Relaxed structures: Fm-3m VN(100) on P-3m1 Ge2Sb2Te5(0001)

9 cells of VN(100) on 5 of Ge2Sb2Te5(0001), with [001] along [11-20]; the film is strained by +3.5% and −0.4% in the plane and −0.6% along its normal. The learned potential PET-MAD placed the film on the substrate, for up to three pairs of terminations. DFT then relaxed up to 6 Å on each side of the interface, with the rest of the substrate held and the rest of the film rigid, and the same atoms of each slab alone.

The strained slab of Fm-3m VN(100) alone (54 N and 54 V atoms), relaxed in r2SCAN+rVV10:
108
Lattice="4.2433 0 0 -2.1216 18.3739 0 0 0 24" pbc="T T F"
N 1.987 2.204 6.79
N -0.038 8.345 6.817
N 1.994 10.414 6.819
N 4.132 0.184 6.876
N -0.072 4.266 6.894
N 2.098 6.319 6.909
N -0.138 12.425 6.946
N 2.009 14.485 6.917
N -0.116 16.568 6.856
V 2.094 0.236 7.081
V -0.256 2.216 7.109
V 2.135 4.15 7.083
V -0.169 6.376 7.099
V 2.165 8.438 7.088
V -0.211 10.33 7.108
V 2.134 12.367 7.113
V -0.023 14.593 7.136
V 1.897 16.509 7.126
V 2.286 2.266 8.861
V -0.189 8.24 8.915
V 2.167 10.465 8.906
V 0.078 16.471 8.932
N 2.071 0.201 8.97
V 4.186 0.251 8.986
N 0.096 2.244 9.007
V -0.127 4.228 9.002
N 2.055 4.295 8.962
N 0.057 6.253 8.993
V 2.238 6.37 8.963
N 1.975 8.391 8.959
N -0.002 10.321 8.983
V -0.218 12.337 9.039
N 1.964 12.481 8.991
N -0.158 14.432 9.007
V 1.904 14.572 9.011
N 2.149 16.579 9.005
N 4.07 0.135 11.007
N 2.183 2.296 10.963
N 0.057 4.235 11.013
V 2.249 4.366 11.011
V -0.223 6.248 11.024
N 1.973 6.34 10.988
N -0.074 8.346 10.984
V 2.162 8.329 11.018
N 1.988 10.348 10.971
V -0.212 10.455 11.015
V 2.235 12.344 11.016
N 0.036 12.482 11.02
N 2.165 14.412 11.008
V 0.123 14.595 11.008
V 1.881 16.409 11.025
N -0.149 16.585 10.982
V 1.855 0.318 11.057
V 0.155 2.119 11.056
N 2.055 0.189 13.004
V 4.177 0.189 13.004
N -0.067 2.231 13.004
V 2.055 2.231 13.004
V -0.067 4.272 13.004
N 2.055 4.272 13.004
N -0.067 6.314 13.004
V 2.055 6.314 13.004
V -0.067 8.355 13.004
N 2.055 8.355 13.004
N -0.067 10.397 13.004
V 2.055 10.397 13.004
V -0.067 12.438 13.004
N 2.055 12.438 13.004
N -0.067 14.48 13.004
V 2.055 14.48 13.004
V -0.067 16.521 13.004
N 2.055 16.521 13.004
N 4.194 0.186 15.028
N 2.073 2.228 15.028
N -0.049 4.269 15.028
N 2.073 6.311 15.028
N -0.049 8.352 15.028
N 2.073 10.394 15.028
N -0.049 12.435 15.028
N 2.073 14.477 15.028
N -0.049 16.518 15.028
V 2.075 0.185 15.117
V -0.046 2.227 15.117
V 2.075 4.269 15.117
V -0.046 6.31 15.117
V 2.075 8.352 15.117
V -0.046 10.393 15.117
V 2.075 12.435 15.117
V -0.046 14.476 15.117
V 2.075 16.518 15.117
V 4.175 0.19 16.917
V 2.053 2.231 16.917
V -0.068 4.273 16.917
V 2.053 6.314 16.917
V -0.068 8.356 16.917
V 2.053 10.397 16.917
V -0.068 12.439 16.917
V 2.053 14.48 16.917
V -0.068 16.522 16.917
N 2.059 0.189 17.149
N -0.063 2.231 17.149
N 2.059 4.272 17.149
N -0.063 6.314 17.149
N 2.059 8.356 17.149
N -0.063 10.397 17.149
N 2.059 12.439 17.149
N -0.063 14.48 17.149
N 2.059 16.522 17.149
